Relaxed structures: amorphous Co52B26Si13Fe9

A learned potential made each cell by melting and quenching, and DFT then relaxed it at 0 K.

A cell of the glass, with its volume free (26 B, 52 Co, 9 Fe and 13 Si atoms), relaxed in r2SCAN:
100
Lattice="9.8269 0 0 0 9.8269 0 0 0 9.8269" pbc="T T T"
B 7.413 4.48 0.016
Co 8.133 0.858 0.172
Co 0.722 6.627 0.263
Co 0.227 9.055 0.267
Si 8.358 7.607 0.354
Co 2.244 2.783 0.494
Co 8.784 3.147 0.492
Si 2.073 0.477 0.644
Co 3.844 8.858 0.625
Si 4.289 1.749 0.738
Co 6.154 8.022 0.749
Co 2.844 5.208 0.848
B 2.616 7.225 0.81
Si 0.699 4.41 1.164
Co 8.504 5.518 1.443
Co 6.068 5.836 1.539
Co 4.573 3.83 1.569
B 5.496 9.543 1.679
Co 0.228 1.432 1.813
B 8.059 1.936 1.979
Co 6.101 1.521 2.101
Co 7.833 9.505 2.141
Fe 1.907 8.618 2.238
B 7.456 7.334 2.26
Co 9.491 7.625 2.347
Fe 6.976 3.778 2.358
Co 3.967 6.994 2.419
Co 1.535 6.15 2.559
B 3.447 5.067 2.782
Co 3.98 0.059 2.857
Si 2.2 1.393 2.904
Co 2.06 3.648 3.03
Co 9.239 3.571 3.066
B 7.134 5.889 3.229
Co 5.945 8.396 3.285
Si 0.081 9.617 3.316
Si 4.602 2.632 3.437
Co 5.197 5.14 3.74
Co 8.151 1.362 3.933
Si 9.505 5.776 3.916
B 3.002 7.961 3.958
B 4.631 7.162 4.432
Co 7.96 7.443 4.392
Co 5.749 0.844 4.484
Co 0.997 7.613 4.463
Co 0.554 2.053 4.575
Co 2.829 5.821 4.597
B 4.398 9.121 4.626
B 7.353 9.374 4.581
Co 2.189 9.746 4.722
Co 7.538 4.729 4.798
B 6.258 6.481 4.838
B 1.401 4.099 5.007
Si 2.733 2.28 5.124
B 9.431 4.002 5.12
Fe 9.491 9.544 5.463
Co 4.792 3.001 5.609
Si 6.977 2.7 5.658
Co 5.948 8.323 5.74
B 9.325 7.38 5.895
Si 4.805 5.149 5.957
Co 3.47 7.982 5.995
Co 0.672 5.719 6.215
Co 4.095 0.565 6.265
Co 7.394 0.636 6.329
B 9.276 1.55 6.332
B 7.952 8.439 6.322
Co 2.747 4.042 6.547
B 8.406 4.263 6.595
Fe 7.4 6.319 6.671
Co 1.491 1.065 6.785
Co 1.118 8.179 6.779
Fe 0.427 3.327 6.886
Si 2.865 6.177 7.103
B 3.615 2.376 7.164
B 2.684 9.345 7.247
Co 5.16 6.729 7.466
Co 5.607 1.926 7.643
Fe 6.425 4.269 7.651
Co 9.125 9.771 7.84
Co 8.245 2.489 7.9
Co 9.034 7.378 8.015
B 0.992 6.56 8.115
Si 4.576 8.858 8.112
B 2.128 2.807 8.179
Fe 6.927 8.551 8.224
B 7.154 0.847 8.297
B 1.325 9.513 8.377
Co 9.034 4.935 8.469
Fe 3.265 0.999 8.637
Co 1.787 4.845 8.654
Co 2.52 7.804 8.671
Co 4.089 3.603 8.872
Co 0.554 1.501 9.045
B 0.479 3.417 8.993
Co 6.956 6.213 9.079
Co 5.73 0.357 9.563
B 5.636 4.653 9.721
Fe 4.501 6.505 9.653
Co 6.395 2.727 9.776

A cell of the glass, with its volume free (26 B, 52 Co, 9 Fe and 13 Si atoms), relaxed in r2SCAN:
100
Lattice="9.8428 0 0 0 9.8428 0 0 0 9.8428" pbc="T T T"
Co 0.79 8.033 0.192
B 8.944 2.814 0.297
Co 3.397 8.215 0.373
B 2.547 1.214 0.504
Co 6.784 9.09 0.525
Co 1.098 2.609 0.712
Co 3.95 5.615 0.723
Fe 4.581 0.823 0.825
Fe 6.699 5.725 0.78
Si 1.798 6.198 0.795
B 7.582 3.82 0.932
Co 9.435 4.86 0.885
Co 7 1.87 1.061
Co 3.638 3.086 1.224
Co 0.151 0.513 1.273
Si 8.745 8.228 1.604
Si 5.126 7.3 1.678
Si 1.915 8.926 2.004
B 6.132 0.263 2.07
Fe 1.775 4.353 2.234
Co 9.021 2.794 2.313
B 7.868 4.923 2.324
Co 6.11 3.729 2.4
Co 2.374 1.268 2.542
Co 0.42 6.797 2.632
Co 4.311 9.253 2.626
Fe 8.079 0.432 2.67
Co 2.966 7.033 2.695
Si 5.024 1.845 2.863
B 9.597 4.767 2.914
Si 4.135 4.991 2.887
B 0.406 1.473 3.141
Fe 6.598 8.413 3.075
B 7.252 2.29 3.31
Co 6.274 5.903 3.319
Si 8.22 6.853 3.557
Co 0.315 9.35 3.623
B 3.657 0.938 4.136
Fe 3.308 3.029 4.084
Co 7.998 4.057 4.074
B 1.493 7.57 4.116
Fe 0.731 3.378 4.244
Co 2.15 5.409 4.409
Co 4.585 7.28 4.384
Co 2.866 9.048 4.437
Co 8.79 1.715 4.675
Co 5.413 9.746 4.841
Co 5.959 2.697 4.88
Si 7.98 9.376 4.884
Co 1.609 1.262 4.97
Si 9.654 5.435 4.989
Co 4.463 4.864 5.144
Co 9.479 7.593 5.308
Si 6.695 5.266 5.421
Co 6.744 7.512 5.379
B 1.115 8.891 5.384
Co 2.289 7.25 5.96
B 3.975 8.554 6.046
Co 3.891 1.238 6.134
B 0.463 2.45 6.17
B 4.408 3.212 6.187
Co 2.398 3.397 6.303
Co 8.657 3.839 6.34
B 2.972 5.451 6.44
Co 9.696 0.28 6.585
Co 7.12 0.848 6.578
B 8.752 1.981 6.832
B 5.611 2.155 6.849
Co 1.03 5.249 6.801
Co 4.634 6.663 6.805
Co 2.236 9.456 6.849
Co 8.205 6.042 7.029
Co 8.038 8.491 7.149
B 1.974 1.583 7.188
Co 6.007 4.18 7.178
Co 5.541 8.92 7.231
B 7.246 2.678 7.451
B 6.598 7.181 7.47
Co 0.442 7.838 7.599
B 3.756 8.313 7.972
Co 3.999 2.807 8.127
Fe 0.347 3.06 8.191
Si 4.253 5.044 8.414
Co 2.554 6.654 8.39
B 7.01 9.632 8.42
B 6.616 5.693 8.483
Co 3.46 0.477 8.65
Si 0.13 5.746 8.721
B 2.121 8.676 8.668
Co 1.03 0.586 8.806
Fe 5.898 1.443 8.779
Co 8.378 1.476 8.763
Co 7.949 4.13 8.782
B 2.255 2.267 8.906
Co 5.334 7.179 9.105
Co 2.119 4.311 9.222
B 5.109 9.232 9.176
Si 8.928 9.197 9.15
Co 8.166 7.037 9.301
Co 5.645 3.69 9.782

A cell of the glass, with its volume free (26 B, 52 Co, 9 Fe and 13 Si atoms), relaxed in r2SCAN:
100
Lattice="9.8271 0 0 0 9.8271 0 0 0 9.8271" pbc="T T T"
Si 2.741 6.225 0.058
Si 3.643 0.022 0.201
B 6.612 2.265 0.196
Co 2.238 4.005 0.24
B 9.276 6.701 0.315
Co 5.721 0.551 0.432
Co 8.876 4.678 0.488
Co 1.154 7.703 0.635
Co 8.115 0.692 0.7
Co 0.197 2.427 0.763
Co 4.699 2.86 0.764
Co 7.373 6.529 0.997
B 8.019 2.795 1.088
Si 2.304 1.783 1.224
Co 3.877 7.845 1.356
Co 4.417 5.169 1.628
Si 8.79 8.337 1.615
Co 6.673 4.258 1.72
B 5.585 6.721 1.769
Co 0.4 0.258 1.99
Co 6.297 8.563 2.019
Si 0.931 4.369 2.116
Fe 4.214 0.992 2.391
B 8.865 1.691 2.385
Co 6.625 1.885 2.409
Si 2.129 8.848 2.428
Co 9.34 6.185 2.461
Co 2.358 6.076 2.561
Co 3.142 3.428 2.655
B 5.185 3.404 2.772
Co 8.739 3.659 2.759
B 3.979 8.902 3.234
Fe 1.17 2.23 3.324
Co 8.059 9.807 3.256
Co 6.776 5.889 3.383
Co 4.782 7.145 3.53
Co 0.251 8.316 3.711
Co 5.665 9.606 3.991
B 0.857 0.387 4.118
Si 7.896 7.71 4.064
Co 6.957 3.603 4.331
B 6.911 1.296 4.429
Co 5.049 2.135 4.389
B 2.987 2.577 4.436
Co 4.498 4.506 4.405
Si 0.971 6.323 4.383
Co 2.65 7.894 4.41
B 3.192 6.019 4.502
Co 3.175 0.516 4.697
Co 8.898 1.669 4.656
Si 0.04 3.685 4.65
Co 8.65 5.483 4.857
Co 2.11 4.37 5.132
B 9.304 9.494 5.074
B 5.678 8.173 5.334
B 6.086 5.195 5.381
Co 7.426 9.36 5.715
Co 4.618 6.555 5.821
Fe 1.414 1.917 5.88
B 5.547 3.502 5.947
Co 7.088 6.831 6.019
Co 1.306 9.308 5.958
Fe 5.263 0.542 6.296
Co 7.05 2.102 6.322
Co 3.69 2.658 6.313
B 0.591 5.534 6.269
Co 9.451 7.581 6.321
Si 3.567 8.595 6.373
Co 2.214 6.667 6.588
Fe 9.112 0.953 6.899
Co 9.724 3.74 6.888
Co 7.168 4.432 6.898
B 8.78 5.667 6.89
Fe 2.218 4.456 7.53
B 5.889 6.042 7.462
Co 5.677 8.143 7.472
B 7.814 8.37 7.469
Co 3.098 0.646 7.635
Co 4.683 4.522 7.551
B 1.05 0.412 7.7
B 4.051 6.491 7.698
Si 1.23 8.146 8.027
Co 7.179 0.34 8.151
Co 5.561 2.133 8.23
Co 1.222 2.261 8.336
B 8.581 4.603 8.349
B 5.049 0.002 8.428
Co 0.469 5.897 8.505
Fe 7.706 6.517 8.459
Si 3.453 2.714 8.634
Co 8.267 2.603 8.731
Co 3.368 8.092 8.664
B 9.472 0.916 9.017
B 0.346 3.888 9.001
Co 9.089 8.667 9.043
Fe 6.481 4.395 9.245
B 4.186 4.559 9.529
Fe 5.192 6.463 9.455
Co 1.464 0.127 9.61
Si 6.748 8.437 9.57

A cell of the glass, with its volume free (26 B, 52 Co, 9 Fe and 13 Si atoms), relaxed in r2SCAN:
100
Lattice="9.8358 0 0 0 9.8358 0 0 0 9.8358" pbc="T T T"
Co 6.184 7.27 0
Fe 0.872 8.805 0.009
Co 4.578 9.247 0.017
Co 4.057 1.845 0.069
B 2.873 8.192 0.127
Co 3.688 4.222 0.502
B 5.34 5.464 0.906
Fe 0.229 1.252 1.142
Si 5.863 3.232 1.096
B 9.79 7.343 1.12
Co 1.601 3.144 1.18
Co 6.117 1.004 1.374
Co 2.455 0.121 1.537
B 2.421 5.366 1.456
Co 7.989 6.641 1.46
Fe 8.461 9.217 1.543
Co 0.474 5.377 1.61
Co 8.633 3.489 1.659
Co 1.905 7.422 1.748
B 4.317 0.517 1.75
B 7.971 1.518 1.799
Si 4.01 8.19 2.05
B 5.848 6.707 2.06
Co 6.25 8.612 2.077
Co 4.094 2.425 2.393
Co 4.071 5.813 2.458
Fe 6.578 4.877 2.735
B 0.41 3.414 2.784
B 8.659 5.236 2.807
Si 0.674 9.284 2.913
Si 1.868 1.811 3.124
B 1.985 6.099 3.146
B 7.208 0.448 3.164
Co 2.309 4.169 3.208
Co 6.679 2.418 3.292
Co 9.082 1.513 3.432
Fe 0.003 6.996 3.405
Co 4.944 0.342 3.636
B 8.447 3.536 3.63
Co 7.337 6.991 3.652
Si 4.657 4.102 4.03
Co 5.003 7.55 4.03
Co 2.683 8.6 3.953
B 6.553 8.916 4.079
Co 8.636 9.119 4.395
B 6.878 3.908 4.578
Co 3.378 5.964 4.75
B 3.206 0.561 4.824
Co 3.28 2.533 4.842
Co 0.571 3.143 4.761
Co 8.537 5.14 4.816
Si 1.087 5.359 4.911
Co 1.048 0.661 4.97
B 8.639 7.26 5.177
Co 6.021 5.542 5.26
Co 6.729 0.599 5.454
Co 8.165 2.664 5.457
B 4.699 1.258 5.563
Fe 0.773 7.902 5.639
B 8.93 0.789 5.739
B 3.052 7.631 5.773
Co 6.715 7.837 5.773
Co 4.475 9.113 5.853
B 2.359 9.255 5.929
Co 5.786 2.945 6.001
B 9.506 4.098 6.303
Si 2.009 3.332 6.535
Co 4.056 4.423 6.589
Co 2.864 1.145 6.819
Co 2.185 6.054 6.816
Co 4.621 6.795 6.762
Fe 9.062 6.262 6.857
Co 8.367 8.95 6.981
B 5.935 4.881 7.145
Co 9.713 2.186 7.289
Si 7.326 1.618 7.427
Co 0.809 9.708 7.376
Co 5.083 0.943 7.633
Co 7.897 4.034 7.558
Co 6.97 6.433 7.795
Co 2.934 8.43 7.787
Si 5.736 8.535 7.759
B 3.78 2.763 7.857
Co 0.722 4.658 7.929
Si 0.796 7.367 8.076
B 2.956 4.537 8.333
Fe 5.636 3.294 8.448
Co 2.008 2.702 8.718
Co 4.819 5.529 8.747
Si 9.123 0.425 8.923
Si 2.435 0.51 9.049
B 4.179 7.369 8.981
Co 8.605 7.912 9.142
Co 6.953 9.647 9.213
B 5.933 1.468 9.321
Fe 9.115 5.689 9.401
Co 2.394 6.252 9.395
Si 9.712 3.318 9.471
Co 7.815 2.127 9.635
Co 7.035 4.789 9.814
